Relaxed surfaces of NiPt2Sn6 (Immm)

Miller indices refer to the conventional cell with roughly a = 4.5 Å, b = 13.5 Å, c = 6.3 Å. A slab's termination, or an adsorbate's site, needn't be the most stable one. Unless it was free, the lattice is the bulk crystal's, which may come from another functional.

A (101) slab with C added as an adsorbate (1 C, 2 Ni, 4 Pt and 12 Sn atoms), relaxed in RPBE with the first 9 atoms held:
19
Lattice="7.9957 0 0 -3.9958 6.9257 0 0 0 20.006" pbc="T T F"
Sn 0.015 0.027 5.919
Sn 3.962 2.318 5.928
Sn 0.028 4.59 5.928
Pt 5.33 0.004 7.001
Ni 1.338 2.316 7.032
Pt -2.66 4.619 7.001
Sn 2.629 0.065 7.702
Sn -1.258 2.31 7.702
Sn 2.635 4.563 7.746
Sn 1.348 2.334 9.758
Sn 5.319 4.609 9.799
Sn 1.334 6.911 9.799
Ni 2.67 4.623 10.36
Pt 2.653 0.001 10.564
Pt -1.325 2.298 10.564
Sn 3.898 2.464 11.832
Sn 0.186 4.607 11.832
Sn 3.919 6.786 11.809
C 2.669 4.622 12.162

A (101) slab (2 Ni, 4 Pt and 12 Sn atoms), relaxed in RPBE with the first 9 atoms held:
18
Lattice="7.9957 0 0 -3.9958 6.9257 0 0 0 20.006" pbc="T T F"
Sn 0.015 0.027 5.919
Sn 3.962 2.318 5.928
Sn 0.028 4.59 5.928
Pt 5.33 0.004 7.001
Ni 1.338 2.316 7.032
Pt -2.66 4.619 7.001
Sn 2.629 0.065 7.702
Sn -1.258 2.31 7.702
Sn 2.635 4.563 7.746
Sn 1.367 2.363 9.744
Sn 5.262 4.611 9.789
Sn 1.368 6.86 9.789
Pt 6.665 2.302 10.49
Ni 2.664 4.609 10.454
Pt -1.333 6.921 10.49
Sn 3.972 2.333 11.598
Sn 0.041 4.604 11.597
Sn 3.984 6.894 11.6

A (101) slab with CH3 added as an adsorbate (1 C, 3 H, 2 Ni, 4 Pt and 12 Sn atoms), relaxed in RPBE with the first 9 atoms held:
22
Lattice="7.9957 0 0 -3.9958 6.9257 0 0 0 20.006" pbc="T T F"
Sn 0.015 0.027 5.919
Sn 3.962 2.318 5.928
Sn 0.028 4.59 5.928
Pt 5.33 0.004 7.001
Ni 1.338 2.316 7.032
Pt -2.66 4.619 7.001
Sn 2.629 0.065 7.702
Sn -1.258 2.31 7.702
Sn 2.635 4.563 7.746
Sn 1.398 2.326 9.737
Sn 5.231 4.614 9.783
Sn 1.405 6.898 9.782
Pt -1.305 2.329 10.5
Ni 2.647 4.608 10.451
Pt -1.301 6.898 10.499
Sn 0.066 4.604 11.515
Sn 3.988 2.331 11.615
Sn 4.005 6.901 11.622
C 0.083 4.634 13.733
H 0.602 3.736 14.088
H -0.953 4.644 14.09
H 0.61 5.536 14.065
